Relaxed point defects in Hf2GeS4Se (P21/m)

Each is one defect in a periodic cell, named by the atoms that it adds and removes. Nearby atoms may have rearranged, and its site needn't be the most stable one. Unless it was free, the lattice is the bulk crystal's, which may come from another functional.

Hf in place of one S atom (Ge12Hf25S47Se12, charge -2), loosely relaxed in r2SCAN+rVV10:
96
Lattice="-11.8428 0 -0.1434 -5.9214 10.989 -0.0717 1.9351 0 -16.9303" pbc="T T T"
S -8.634 0.908 -16.544
S -8.625 4.578 -16.539
S -8.609 8.305 -16.516
S -2.681 0.943 -16.443
S -2.681 4.549 -16.441
S -2.697 8.177 -16.439
Hf -10.133 2.751 -15.586
Hf -10.002 6.498 -15.51
Hf -4.089 9.988 -15.441
Hf -10.063 10.224 -15.38
Hf -4.152 2.739 -15.273
Hf -4.148 6.244 -15.316
S -11.39 4.603 -14.416
S -11.417 8.249 -14.38
S 0.43 0.894 -14.286
S -5.498 8.225 -14.311
S -5.578 0.945 -14.138
S -5.57 4.541 -14.126
S -8.547 2.712 -13.626
S -14.432 10.057 -13.552
S -8.482 6.432 -13.488
S -8.438 10.049 -13.482
S -2.418 2.742 -13.429
S -2.524 6.436 -13.417
Hf -6.271 2.752 -12.457
Hf -9.925 0.872 -12.423
Hf -9.853 4.605 -12.435
Hf -9.878 8.292 -12.396
Hf -3.802 0.927 -12.305
Hf -3.781 4.553 -12.303
Hf -3.965 8.178 -12.329
S -11.177 2.756 -11.272
S -11.265 10.04 -11.283
S -11.181 6.371 -11.228
S -5.337 6.431 -11.205
S -5.291 10.082 -11.147
Se -8.053 0.987 -10.483
Se -8.005 4.477 -10.499
Se -14.187 8.171 -10.308
Se -8.272 8.309 -10.22
Ge -4.748 2.736 -10.069
Se -2.635 1.085 -10.013
Se -2.624 4.407 -10.015
Ge -9.559 2.749 -9.474
Ge -15.579 10.056 -9.471
Ge -9.658 6.428 -9.39
Ge -9.901 10.082 -9.362
Ge -3.967 6.405 -9.291
Ge -5.75 0.966 -7.821
Ge -11.721 4.549 -7.81
Ge -5.763 4.532 -7.821
Ge -11.577 8.202 -7.798
Ge 0.118 0.964 -7.665
Ge -5.691 8.283 -7.725
Se -13.239 6.415 -7.053
Se -13.19 9.993 -7.095
Se -7.354 2.741 -6.992
Se -7.295 6.488 -7.013
Se -7.331 10.097 -6.977
Se -1.459 2.757 -6.852
S -10.365 0.922 -5.827
S -4.456 0.929 -5.781
S -10.363 4.585 -5.827
S -4.463 4.574 -5.782
S -10.323 8.241 -5.785
S -4.416 8.252 -5.719
Hf -11.799 2.757 -4.807
Hf -11.82 6.432 -4.782
Hf -11.813 10.094 -4.8
Hf -5.901 2.751 -4.715
Hf -5.899 6.401 -4.73
Hf -5.904 10.067 -4.713
S -7.373 0.915 -3.76
S -13.293 4.593 -3.839
S -7.374 4.58 -3.758
S -7.372 8.238 -3.752
S -13.288 8.254 -3.823
S -1.455 0.916 -3.701
S -10.486 2.749 -2.665
S -10.483 6.435 -2.667
S -16.417 10.054 -2.738
S -10.498 10.106 -2.656
S -4.592 2.751 -2.583
S -4.582 6.383 -2.586
Hf -11.949 0.892 -1.702
Hf -11.937 4.62 -1.7
Hf -6.042 8.176 -1.566
Hf -11.961 8.313 -1.634
Hf -6.06 0.943 -1.53
Hf -6.063 4.552 -1.531
S -13.385 6.43 -0.656
S -1.58 2.754 -0.585
S -13.422 10.099 -0.62
S -7.469 10.055 -0.589
S -7.519 2.746 -0.507
S -7.502 6.384 -0.55

Hf in place of one S atom (Ge12Hf25S47Se12, charge -4), relaxed in r2SCAN+rVV10:
96
Lattice="-11.8428 0 -0.1434 -5.9214 10.989 -0.0717 1.9351 0 -16.9303" pbc="T T T"
S -14.421 8.265 -16.591
Hf -6.733 0.894 -16.527
S -2.605 0.915 -16.472
S -8.48 4.554 -16.534
S -8.512 8.258 -16.523
S -2.608 4.553 -16.45
Hf -10.051 10.143 -15.572
Hf -4.143 2.659 -15.499
Hf -9.964 2.772 -15.536
Hf -9.928 6.442 -15.54
Hf -4.015 6.352 -15.465
Hf -4.091 10.029 -15.45
S -11.399 4.56 -14.504
S -11.419 8.209 -14.49
S -5.66 0.901 -14.374
S -5.5 4.599 -14.401
S -5.499 8.252 -14.411
S 0.489 0.927 -14.33
S -14.407 10.078 -13.567
S -8.478 2.706 -13.492
S -8.523 10.059 -13.467
S -2.602 2.739 -13.396
S -8.494 6.424 -13.434
S -2.576 6.375 -13.366
Hf -4.067 0.903 -12.525
Hf -9.903 4.57 -12.466
Hf -9.958 8.274 -12.459
Hf -9.93 0.888 -12.438
Hf -4.031 4.51 -12.377
Hf -3.985 8.207 -12.386
S -11.327 6.373 -11.354
S -11.311 2.748 -11.348
S -5.43 2.739 -11.254
S -5.407 6.421 -11.273
S -11.351 10.06 -11.33
S -5.394 10.052 -11.27
Se -14.31 8.237 -10.318
Se -8.392 0.91 -10.235
Se -2.544 0.905 -10.2
Se -8.391 4.571 -10.247
Se -2.503 4.555 -10.154
Se -8.432 8.247 -10.224
Ge -15.846 10.068 -9.469
Ge -9.926 2.748 -9.402
Ge -9.948 6.403 -9.409
Ge -9.967 10.082 -9.393
Ge -4.04 2.721 -9.317
Ge -4.017 6.404 -9.334
Ge -5.846 0.927 -7.759
Ge -11.758 4.571 -7.81
Ge -5.844 4.591 -7.753
Ge -11.761 8.246 -7.833
Ge 0.088 0.916 -7.674
Ge -5.845 8.252 -7.73
Se -7.392 2.764 -6.958
Se -13.308 6.401 -7.015
Se -13.313 10.072 -7.032
Se -7.392 6.43 -6.936
Se -7.381 10.095 -6.908
Se -1.456 2.737 -6.837
S -10.376 0.924 -5.866
S -10.385 4.583 -5.858
S -10.401 8.264 -5.87
S -4.49 0.929 -5.794
S -4.492 4.578 -5.783
S -4.474 8.25 -5.774
Hf -11.779 2.756 -4.751
Hf -11.808 6.453 -4.765
Hf -11.83 10.105 -4.758
Hf -5.916 2.744 -4.671
Hf -5.895 6.395 -4.669
Hf -5.859 10.094 -4.675
S -7.409 0.919 -3.753
S -13.253 4.586 -3.802
S -13.283 8.248 -3.822
S -7.382 4.585 -3.75
S -7.343 8.266 -3.725
S -1.428 0.936 -3.612
S -10.393 2.739 -2.654
S -10.428 6.456 -2.699
S -16.321 10.08 -2.721
S -10.436 10.105 -2.712
S -4.518 2.726 -2.632
S -4.516 6.366 -2.611
Hf -11.858 0.929 -1.658
Hf -11.854 4.634 -1.681
Hf -5.941 8.2 -1.6
Hf -11.901 8.366 -1.625
Hf -6.062 0.918 -1.538
Hf -6.006 4.447 -1.549
S -13.31 6.406 -0.667
S -13.484 10.007 -0.725
S -7.583 2.798 -0.641
S -1.441 2.774 -0.552
S -7.391 6.42 -0.588
S -7.363 10.068 -0.631

Hf in place of one S atom (Ge12Hf25S47Se12, charge +3, atomic moments summing to 0.6 μB), loosely relaxed in r2SCAN+rVV10:
96
Lattice="-11.8428 0 -0.1434 -5.9214 10.989 -0.0717 1.9351 0 -16.9303" pbc="T T T"
S -8.646 0.921 -16.529
S -8.64 4.565 -16.529
S -8.629 8.248 -16.515
S -2.754 0.898 -16.379
S -2.756 4.588 -16.38
S -2.714 8.228 -16.447
Hf -10.151 2.745 -15.63
Hf -10.064 6.39 -15.53
Hf -10.045 9.98 -15.517
Hf -4.149 10.086 -15.459
Hf -4.095 2.741 -15.375
Hf -4.13 6.493 -15.449
S -11.426 4.57 -14.384
S -11.434 8.237 -14.376
S 0.398 0.921 -14.256
S -5.518 8.233 -14.305
S -5.548 1.036 -14.037
S -5.549 4.451 -14.042
S -8.551 2.73 -13.61
S -14.46 10.07 -13.564
S -8.516 6.416 -13.491
S -8.456 9.995 -13.495
S -2.509 2.741 -13.377
S -2.538 6.48 -13.427
Hf -9.93 0.894 -12.406
Hf -9.886 4.601 -12.407
Hf -9.898 8.196 -12.353
Hf -3.722 0.798 -12.298
Hf -3.717 4.683 -12.301
Hf -3.979 8.276 -12.29
Hf -6.483 2.749 -12.206
S -11.217 10.061 -11.278
S -11.133 2.756 -11.2
S -11.209 6.365 -11.183
S -5.303 6.41 -11.212
S -5.292 10.1 -11.102
Se -7.949 0.975 -10.565
Se -7.902 4.488 -10.553
Se -14.19 8.141 -10.297
Se -8.267 8.328 -10.218
Ge -4.58 2.746 -10.067
Se -2.598 1.118 -9.996
Se -2.605 4.373 -9.991
Ge -9.41 2.74 -9.473
Ge -15.629 9.945 -9.379
Ge -3.962 6.388 -9.266
Ge -9.716 6.532 -9.305
Ge -9.864 10.097 -9.331
Ge -5.711 0.942 -7.77
Ge -11.633 4.519 -7.801
Ge -5.738 4.55 -7.774
Ge -11.517 8.189 -7.776
Ge 0.21 0.981 -7.659
Ge -5.612 8.29 -7.705
Se -13.169 6.41 -7.097
Se -7.233 6.484 -7.051
Se -13.136 9.996 -7.133
Se -7.324 2.735 -6.978
Se -7.25 10.085 -7.024
Se -1.405 2.748 -6.872
S -10.285 0.919 -5.816
S -4.389 0.931 -5.761
S -10.285 4.576 -5.817
S -4.399 4.562 -5.773
S -10.257 8.241 -5.787
S -4.341 8.241 -5.72
Hf -11.753 2.748 -4.831
Hf -11.758 6.403 -4.832
Hf -11.751 10.093 -4.816
Hf -5.837 10.082 -4.76
Hf -5.852 2.747 -4.731
Hf -5.831 6.392 -4.745
S -13.258 4.59 -3.873
S -13.262 8.244 -3.875
S -7.351 0.903 -3.782
S -7.352 4.585 -3.783
S -7.342 8.236 -3.809
S -1.418 0.903 -3.731
S -16.4 10.047 -2.723
S -10.477 2.745 -2.649
S -10.476 6.433 -2.65
S -4.581 6.39 -2.564
S -10.501 10.089 -2.635
S -4.593 2.746 -2.546
Hf -11.955 0.893 -1.742
Hf -11.951 4.596 -1.74
Hf -11.998 8.243 -1.728
Hf -6.082 8.233 -1.658
Hf -6.087 0.918 -1.599
Hf -6.087 4.569 -1.6
S -13.416 6.405 -0.672
S -1.603 2.746 -0.59
S -7.516 6.41 -0.551
S -13.432 10.066 -0.619
S -7.499 10.07 -0.607
S -7.501 2.743 -0.514

Hf in place of one S atom (Ge12Hf25S47Se12, charge +1, atomic moments summing to 0.6 μB), loosely relaxed in r2SCAN+rVV10:
96
Lattice="-11.8428 0 -0.1434 -5.9214 10.989 -0.0717 1.9351 0 -16.9303" pbc="T T T"
S -8.632 0.91 -16.54
S -8.624 4.571 -16.531
S -8.633 8.272 -16.503
S -2.715 0.9 -16.397
S -2.714 4.588 -16.402
S -2.709 8.209 -16.44
Hf -10.127 2.741 -15.598
Hf -10.039 6.407 -15.512
Hf -4.026 2.743 -15.353
Hf -4.127 6.429 -15.376
Hf -10.048 10.05 -15.438
Hf -4.121 10.064 -15.444
S -11.414 4.578 -14.399
S -11.427 8.242 -14.373
S 0.407 0.906 -14.271
S -5.507 8.229 -14.305
S -5.549 1.031 -14.113
S -5.537 4.472 -14.111
S -8.564 2.703 -13.592
S -14.45 10.08 -13.552
S -8.507 6.406 -13.48
S -8.459 10.001 -13.48
S -2.448 2.739 -13.382
S -2.529 6.479 -13.424
Hf -9.947 0.874 -12.388
Hf -9.868 4.58 -12.403
Hf -9.882 8.23 -12.355
Hf -3.754 0.863 -12.273
Hf -6.341 2.783 -12.333
Hf -3.723 4.628 -12.268
Hf -3.955 8.234 -12.293
S -11.241 10.048 -11.282
S -11.183 2.754 -11.225
S -11.196 6.362 -11.2
S -5.309 6.422 -11.208
S -5.301 10.075 -11.116
Se -8.048 0.964 -10.471
Se -7.967 4.466 -10.51
Se -14.162 8.165 -10.312
Se -8.266 8.307 -10.216
Ge -4.73 2.744 -10.138
Se -2.608 1.105 -10.005
Se -2.58 4.395 -10.006
Ge -9.522 2.749 -9.452
Ge -9.676 6.464 -9.35
Ge -15.552 10.036 -9.445
Ge -9.875 10.096 -9.354
Ge -3.934 6.394 -9.287
Ge -5.717 0.955 -7.79
Ge -11.673 4.544 -7.805
Ge -5.737 4.536 -7.795
Ge -11.542 8.195 -7.789
Ge 0.186 0.965 -7.664
Ge -5.66 8.272 -7.727
Se -13.204 6.421 -7.068
Se -13.154 10.002 -7.113
Se -7.329 2.734 -6.977
Se -7.264 6.463 -7.022
Se -7.283 10.093 -7.003
Se -1.415 2.749 -6.868
S -10.307 0.919 -5.822
S -4.407 0.927 -5.763
S -10.312 4.582 -5.823
S -4.412 4.564 -5.775
S -10.279 8.237 -5.787
S -4.374 8.243 -5.727
Hf -11.763 2.75 -4.827
Hf -11.78 6.411 -4.812
Hf -5.85 6.399 -4.753
Hf -11.766 10.085 -4.816
Hf -5.861 2.751 -4.734
Hf -5.859 10.076 -4.75
S -13.267 4.584 -3.859
S -13.268 8.245 -3.854
S -7.354 0.906 -3.775
S -7.357 4.581 -3.774
S -7.347 8.237 -3.789
S -1.428 0.912 -3.723
S -10.463 2.747 -2.661
S -10.471 6.431 -2.656
S -16.398 10.051 -2.733
S -4.577 2.744 -2.568
S -4.57 6.391 -2.576
S -10.49 10.09 -2.643
Hf -11.943 0.899 -1.737
Hf -11.935 4.593 -1.73
Hf -11.979 8.26 -1.697
Hf -6.069 0.922 -1.601
Hf -6.065 4.57 -1.604
Hf -6.059 8.218 -1.631
S -13.394 6.406 -0.667
S -1.58 2.747 -0.584
S -7.484 6.398 -0.55
S -13.402 10.079 -0.618
S -7.476 10.071 -0.603
S -7.457 2.745 -0.499

Hf in place of one S atom (Ge12Hf25S47Se12, charge -1, atomic moments summing to 0.6 μB), relaxed in r2SCAN+rVV10:
96
Lattice="-11.8428 0 -0.1434 -5.9214 10.989 -0.0717 1.9351 0 -16.9303" pbc="T T T"
S -8.634 0.909 -16.541
S -8.627 4.576 -16.534
S -8.619 8.301 -16.511
S -2.686 0.929 -16.431
S -2.685 4.566 -16.433
S -2.704 8.185 -16.439
Hf -10.129 2.747 -15.592
Hf -10.013 6.482 -15.513
Hf -4.096 10.004 -15.443
Hf -10.072 10.191 -15.397
Hf -4.093 2.743 -15.272
Hf -4.15 6.29 -15.336
S -11.401 4.594 -14.418
S -11.417 8.247 -14.376
S 0.418 0.899 -14.285
S -5.501 8.231 -14.31
S -5.578 0.967 -14.14
S -5.57 4.532 -14.134
S -8.57 2.708 -13.595
S -8.497 6.422 -13.479
S -8.457 10.039 -13.487
S -14.444 10.068 -13.546
S -2.398 2.743 -13.42
S -2.535 6.446 -13.421
Hf -9.957 0.861 -12.408
Hf -6.284 2.769 -12.442
Hf -9.886 4.607 -12.422
Hf -9.881 8.28 -12.381
Hf -3.785 0.924 -12.294
Hf -3.76 4.562 -12.296
Hf -3.968 8.192 -12.317
S -11.201 2.756 -11.258
S -11.266 10.049 -11.294
S -11.194 6.374 -11.214
S -5.339 6.424 -11.22
S -5.305 10.074 -11.13
Se -8.082 0.975 -10.463
Se -8.011 4.464 -10.501
Se -14.186 8.163 -10.31
Se -8.272 8.314 -10.22
Ge -4.76 2.746 -10.095
Se -2.638 1.097 -10.009
Se -2.631 4.398 -10.007
Ge -9.578 2.751 -9.463
Ge -15.567 10.055 -9.46
Ge -9.652 6.431 -9.381
Ge -9.907 10.087 -9.37
Ge -3.977 6.404 -9.299
Ge -5.754 0.959 -7.808
Ge -5.775 4.542 -7.806
Ge -11.707 4.555 -7.807
Ge -11.581 8.2 -7.796
Ge 0.143 0.96 -7.663
Ge -5.7 8.277 -7.727
Se -13.239 6.417 -7.054
Se -13.192 9.996 -7.098
Se -7.358 2.739 -6.984
Se -7.302 6.479 -7.007
Se -7.324 10.099 -6.983
Se -1.44 2.754 -6.863
S -10.347 0.919 -5.823
S -4.447 0.931 -5.776
S -10.348 4.588 -5.827
S -4.455 4.573 -5.782
S -10.316 8.244 -5.79
S -4.409 8.246 -5.728
Hf -11.787 2.756 -4.816
Hf -11.81 6.429 -4.795
Hf -11.803 10.094 -4.804
Hf -5.896 2.751 -4.721
Hf -5.889 6.4 -4.735
Hf -5.892 10.066 -4.728
S -7.369 0.912 -3.761
S -13.284 4.59 -3.845
S -7.371 4.582 -3.76
S -7.369 8.24 -3.762
S -13.283 8.252 -3.83
S -1.443 0.916 -3.707
S -10.478 2.749 -2.667
S -10.48 6.437 -2.665
S -16.41 10.052 -2.739
S -10.498 10.104 -2.655
S -4.586 2.748 -2.581
S -4.582 6.386 -2.585
Hf -11.943 0.893 -1.714
Hf -11.933 4.612 -1.711
Hf -11.965 8.299 -1.651
Hf -6.049 8.19 -1.587
Hf -6.06 0.945 -1.547
Hf -6.058 4.55 -1.55
S -13.387 6.423 -0.661
S -1.576 2.751 -0.586
S -7.493 6.383 -0.551
S -13.413 10.099 -0.621
S -7.47 10.061 -0.593
S -7.494 2.748 -0.491

Hf in place of one S atom (Ge12Hf25S47Se12, charge -3, atomic moments summing to 0.6 μB), relaxed in r2SCAN+rVV10:
96
Lattice="-11.8428 0 -0.1434 -5.9214 10.989 -0.0717 1.9351 0 -16.9303" pbc="T T T"
Hf -6.741 0.89 -16.524
S -2.61 0.915 -16.476
S -2.608 4.548 -16.452
S -8.49 4.561 -16.532
S -8.505 8.271 -16.526
S -2.587 8.265 -16.447
Hf -10.053 10.149 -15.568
Hf -4.146 2.653 -15.494
Hf -9.988 2.803 -15.517
Hf -4.014 6.329 -15.457
Hf -9.924 6.478 -15.538
Hf -4.101 10.01 -15.435
S -11.377 4.576 -14.484
S -11.42 8.213 -14.484
S -5.666 0.901 -14.369
S -5.504 4.595 -14.397
S -5.477 8.24 -14.4
S 0.494 0.924 -14.346
S -14.423 10.081 -13.557
S -8.492 2.72 -13.489
S -8.519 10.066 -13.464
S -2.6 2.741 -13.393
S -8.504 6.424 -13.432
S -2.584 6.379 -13.357
Hf -4.068 0.908 -12.521
Hf -9.935 0.898 -12.422
Hf -4.033 4.501 -12.367
Hf -9.909 4.59 -12.417
Hf -9.954 8.295 -12.445
Hf -3.993 8.196 -12.346
S -11.322 2.746 -11.34
S -5.437 2.737 -11.251
S -11.333 6.387 -11.34
S -5.411 6.417 -11.257
S -11.357 10.066 -11.327
S -5.401 10.061 -11.265
Se -14.305 8.237 -10.31
Se -8.384 0.91 -10.24
Se -2.545 0.908 -10.199
Se -8.38 4.569 -10.235
Se -2.5 4.554 -10.152
Se -8.426 8.251 -10.223
Ge -15.842 10.07 -9.468
Ge -9.922 2.743 -9.4
Ge -9.941 6.408 -9.403
Ge -9.965 10.086 -9.393
Ge -4.04 2.721 -9.318
Ge -4.01 6.397 -9.323
Ge -5.842 0.925 -7.76
Ge -11.761 4.576 -7.817
Ge -5.84 4.586 -7.753
Ge -11.758 8.247 -7.833
Ge 0.079 0.919 -7.678
Ge -5.847 8.249 -7.737
Se -7.393 2.762 -6.963
Se -13.307 6.4 -7.017
Se -13.309 10.07 -7.035
Se -7.392 6.429 -6.939
Se -7.386 10.092 -6.916
Se -1.463 2.741 -6.845
S -10.37 0.92 -5.877
S -10.378 4.587 -5.868
S -10.397 8.264 -5.87
S -4.484 0.924 -5.795
S -4.483 4.571 -5.787
S -4.465 8.24 -5.784
Hf -11.77 2.766 -4.787
Hf -11.806 6.462 -4.773
Hf -11.831 10.106 -4.761
Hf -5.916 2.732 -4.685
Hf -5.893 6.375 -4.684
Hf -5.85 10.073 -4.71
S -7.413 0.918 -3.759
S -13.244 4.58 -3.804
S -7.378 4.578 -3.751
S -13.282 8.245 -3.822
S -7.332 8.258 -3.728
S -1.411 0.928 -3.639
S -10.402 2.739 -2.669
S -10.423 6.456 -2.701
S -16.327 10.084 -2.732
S -10.433 10.104 -2.714
S -4.52 2.723 -2.636
S -4.518 6.365 -2.615
Hf -11.882 0.927 -1.701
Hf -11.85 4.649 -1.69
Hf -6.005 4.438 -1.557
Hf -5.938 8.186 -1.611
Hf -11.899 8.37 -1.629
Hf -6.063 0.913 -1.544
S -13.31 6.404 -0.668
S -13.487 10.006 -0.723
S -7.586 2.792 -0.64
S -7.39 6.417 -0.583
S -7.359 10.076 -0.618
S -1.434 2.76 -0.545

Hf in place of one Se atom (Ge12Hf25S48Se11, charge +2), loosely relaxed in r2SCAN+rVV10:
96
Lattice="-11.8428 0 -0.1434 -5.9214 10.989 -0.0717 1.9351 0 -16.9303" pbc="T T T"
S -8.531 0.915 -16.519
S -8.577 4.617 -16.514
S -8.654 8.269 -16.503
S -2.754 0.911 -16.426
S -2.728 4.546 -16.441
S -2.655 8.199 -16.445
Hf -9.96 2.736 -15.5
Hf -10.085 6.38 -15.541
Hf -4.15 6.432 -15.462
Hf -10.128 10.063 -15.491
Hf -4.202 2.753 -15.428
Hf -4.036 10.079 -15.435
S -5.632 0.916 -14.356
S -11.433 4.525 -14.433
S -5.602 4.608 -14.364
S -11.533 8.205 -14.441
S -5.499 8.285 -14.354
S 0.52 0.91 -14.208
S -14.391 10.033 -13.48
S -8.476 2.787 -13.405
S -8.637 6.459 -13.412
S -2.843 2.729 -13.265
S -2.7 6.345 -13.342
S -8.779 10.078 -13.331
Hf -9.98 4.52 -12.367
Hf -10.099 8.126 -12.398
Hf -9.808 0.91 -12.345
Hf -4.253 0.919 -12.264
Hf -4.167 4.676 -12.323
Hf -4.039 8.283 -12.294
S -11.259 2.671 -11.225
S -11.413 6.34 -11.243
S -5.472 6.47 -11.162
S -5.295 10.136 -11.129
S -11.593 10.21 -10.965
S -5.643 2.64 -10.917
Se -14.251 8.153 -10.323
Se -8.438 8.242 -10.288
Se -2.453 0.908 -10.237
Se -8.359 4.63 -10.247
Se -2.496 4.565 -10.216
Hf -7.248 0.965 -9.611
Ge -9.579 2.56 -9.564
Ge -15.402 10.254 -9.647
Ge -9.904 6.398 -9.369
Ge -3.964 6.41 -9.289
Ge -9.759 10.086 -9.269
Ge -3.82 2.736 -9.19
Ge -11.592 4.495 -7.878
Ge -5.704 4.666 -7.864
Ge -11.623 8.151 -7.928
Ge 0.317 0.923 -7.754
Ge -5.626 8.334 -7.817
Ge -5.255 0.893 -7.652
Se -13.098 10.182 -7.32
Se -7.195 2.626 -7.249
Se -13.205 6.374 -7.142
Se -7.268 6.459 -7.085
Se -1.36 2.714 -6.956
Se -7.268 10.101 -7.046
S -10.28 0.919 -5.858
S -10.291 4.558 -5.873
S -10.353 8.25 -5.91
S -4.433 4.565 -5.841
S -4.358 8.265 -5.794
S -4.262 0.916 -5.626
Hf -11.766 2.733 -4.866
Hf -11.767 6.378 -4.892
Hf -5.844 6.44 -4.834
Hf -11.791 10.044 -4.814
Hf -5.844 10.09 -4.801
Hf -5.867 2.774 -4.738
S -7.346 0.915 -3.859
S -13.241 4.574 -3.877
S -13.26 8.243 -3.908
S -7.34 4.575 -3.844
S -7.318 8.245 -3.812
S -1.387 0.913 -3.7
S -16.354 10.066 -2.776
S -10.435 2.753 -2.701
S -10.469 6.429 -2.713
S -10.491 10.078 -2.716
S -4.567 2.736 -2.649
S -4.547 6.388 -2.648
Hf -11.888 0.911 -1.707
Hf -11.906 4.558 -1.729
Hf -11.954 8.214 -1.71
Hf -5.981 8.257 -1.67
Hf -6.073 0.911 -1.62
Hf -6.034 4.604 -1.647
S -13.396 6.391 -0.712
S -13.42 10.065 -0.711
S -7.497 2.753 -0.64
S -7.465 6.423 -0.638
S -7.404 10.074 -0.594
S -1.484 2.736 -0.52

Hf in place of one Se atom (Ge12Hf25S48Se11, charge +4), loosely relaxed in r2SCAN+rVV10:
96
Lattice="-11.8428 0 -0.1434 -5.9214 10.989 -0.0717 1.9351 0 -16.9303" pbc="T T T"
S -8.52 0.913 -16.499
S -8.52 4.571 -16.495
S -8.543 8.211 -16.505
S -2.677 0.918 -16.382
S -2.625 4.608 -16.435
S -2.612 8.242 -16.423
Hf -9.981 2.752 -15.609
Hf -9.954 9.977 -15.557
Hf -4.035 2.841 -15.49
Hf -10.005 6.359 -15.524
Hf -4.064 10.067 -15.53
Hf -4.094 6.453 -15.447
S 0.372 0.916 -14.402
S -11.368 4.517 -14.416
S -5.496 4.588 -14.354
S -11.414 8.222 -14.433
S -5.508 0.916 -14.286
S -5.454 8.298 -14.342
S -8.56 6.386 -13.368
S -8.522 10.006 -13.402
S -14.471 10.161 -13.389
S -8.551 2.648 -13.319
S -2.6 2.808 -13.33
S -2.644 6.437 -13.295
Hf -10.301 0.918 -12.462
Hf -9.98 8.15 -12.387
Hf -6.991 0.9 -12.321
Hf -3.73 0.911 -12.286
Hf -10.005 4.594 -12.298
Hf -4.049 4.664 -12.318
Hf -4.101 8.216 -12.214
S -11.385 10.17 -11.283
S -5.473 2.635 -11.213
S -11.41 2.762 -11.228
S -11.394 6.388 -11.24
S -5.465 6.418 -11.153
S -5.496 10.07 -11.16
Se -14.332 8.354 -10.259
Se -8.412 4.476 -10.181
Se -8.465 8.24 -10.184
Se -2.536 4.572 -10.109
Se -2.45 0.909 -10.03
Ge -15.724 10.367 -9.569
Ge -9.824 2.504 -9.457
Ge -9.926 6.357 -9.316
Ge -3.986 2.747 -9.159
Ge -3.986 6.468 -9.233
Ge -9.907 10.069 -9.227
Ge -11.658 4.498 -7.804
Ge -11.741 8.216 -7.807
Ge -5.827 0.908 -7.715
Ge 0.008 0.915 -7.653
Ge -5.804 4.597 -7.737
Ge -5.731 8.325 -7.737
Se -13.251 6.346 -7.077
Se -7.381 2.761 -6.981
Se -7.32 6.469 -7.017
Se -13.303 10.051 -7.037
Se -1.499 2.771 -6.868
Se -7.419 10.05 -6.941
S -10.393 0.91 -5.893
S -10.348 8.235 -5.868
S -4.439 0.914 -5.792
S -10.323 4.547 -5.838
S -4.426 4.579 -5.791
S -4.403 8.271 -5.767
Hf -11.802 2.74 -4.822
Hf -5.88 2.751 -4.753
Hf -11.772 6.396 -4.844
Hf -5.852 6.425 -4.775
Hf -11.795 10.065 -4.823
Hf -5.886 10.078 -4.75
S -7.339 0.912 -3.752
S -13.248 4.582 -3.818
S -7.339 4.595 -3.769
S -13.257 8.219 -3.836
S -7.334 8.232 -3.751
S -1.422 0.914 -3.657
S -16.338 10.069 -2.778
S -10.414 2.748 -2.708
S -10.423 6.416 -2.694
S -10.453 10.07 -2.679
S -4.534 2.751 -2.612
S -4.505 6.398 -2.624
Hf -11.853 0.915 -1.742
Hf -11.868 4.584 -1.732
Hf -5.996 4.594 -1.661
Hf -11.917 8.223 -1.73
Hf -5.952 8.23 -1.664
Hf -5.988 0.914 -1.628
S -13.336 6.383 -0.663
S -7.424 2.758 -0.576
S -7.418 6.431 -0.59
S -13.342 10.057 -0.649
S -7.396 10.075 -0.614
S -1.477 2.742 -0.541

Hf in place of one Se atom (Ge12Hf25S48Se11, charge -2), relaxed in r2SCAN+rVV10:
96
Lattice="-11.8428 0 -0.1434 -5.9214 10.989 -0.0717 1.9351 0 -16.9303" pbc="T T T"
S -8.431 0.913 -16.45
S -8.459 4.578 -16.46
S -14.385 8.234 -16.535
S -8.49 8.249 -16.506
S -2.55 0.91 -16.437
S -2.569 4.564 -16.433
Hf -9.908 6.434 -15.452
Hf -9.945 10.088 -15.476
Hf -9.87 2.727 -15.421
Hf -4.018 2.718 -15.409
Hf -3.984 6.38 -15.379
Hf -3.952 10.089 -15.352
S -11.416 8.235 -14.473
S -5.524 0.913 -14.423
S 0.409 0.909 -14.429
S -11.326 4.545 -14.441
S -5.492 4.574 -14.402
S -5.409 8.265 -14.375
S -8.557 10.094 -13.388
S -2.628 2.714 -13.32
S -8.556 6.446 -13.333
S -2.636 6.372 -13.26
S -14.476 10.197 -13.278
S -8.554 2.605 -13.192
Hf -10.03 8.292 -12.379
Hf -10.395 0.909 -12.32
Hf -4.168 0.911 -12.331
Hf -4.104 4.499 -12.314
Hf -10.021 4.617 -12.288
Hf -4.109 8.186 -12.218
S -11.598 10.043 -11.355
Hf -7.471 0.928 -11.346
S -5.64 2.772 -11.253
S -11.446 6.388 -11.283
S -11.445 2.807 -11.193
S -5.514 6.413 -11.195
S -5.518 10.007 -11.124
Se -14.34 8.168 -10.274
Se -8.422 4.643 -10.184
Se -2.684 0.898 -10.098
Se -2.644 4.492 -10.062
Se -8.615 8.34 -10.112
Ge -15.307 10.481 -9.765
Ge -9.452 2.387 -9.647
Ge -10.044 6.417 -9.346
Ge -4.103 6.427 -9.272
Ge -10.256 10.196 -9.319
Ge -4.227 2.684 -9.241
Ge -6.755 0.904 -8.577
Ge -11.695 4.513 -7.822
Ge -5.886 4.575 -7.778
Ge -11.797 8.236 -7.842
Ge -5.782 8.304 -7.752
Ge 0.265 0.912 -7.74
Se -7.395 2.71 -6.967
Se -13.274 6.371 -7.021
Se -7.352 6.449 -6.953
Se -13.33 10.092 -7.037
Se -7.345 10.101 -6.904
Se -1.417 2.719 -6.831
S -10.321 4.575 -5.857
S -4.423 4.581 -5.875
S -10.342 8.233 -5.938
S -10.309 0.912 -5.845
S -4.357 0.908 -5.76
S -4.403 8.245 -5.787
Hf -11.644 10.151 -4.858
Hf -11.753 2.747 -4.827
Hf -5.713 2.668 -4.784
Hf -11.76 6.422 -4.826
Hf -5.835 6.396 -4.757
Hf -5.837 10.072 -4.756
S -7.244 4.538 -3.773
S -13.18 4.584 -3.779
S -13.17 8.273 -3.845
S -7.243 0.914 -3.749
S -7.261 8.228 -3.711
S -1.329 0.915 -3.612
S -16.252 10.07 -2.768
S -10.327 2.746 -2.697
S -10.356 6.421 -2.714
S -10.343 10.066 -2.693
S -4.419 2.748 -2.619
S -4.435 6.396 -2.646
Hf -11.753 0.916 -1.678
Hf -11.764 4.566 -1.672
Hf -11.821 8.244 -1.704
Hf -5.873 0.91 -1.617
Hf -5.897 4.573 -1.633
Hf -5.848 8.252 -1.602
S -13.226 6.391 -0.661
S -13.259 10.071 -0.69
S -13.187 2.739 -0.629
S -7.334 2.742 -0.619
S -7.304 6.42 -0.588
S -7.267 10.075 -0.564
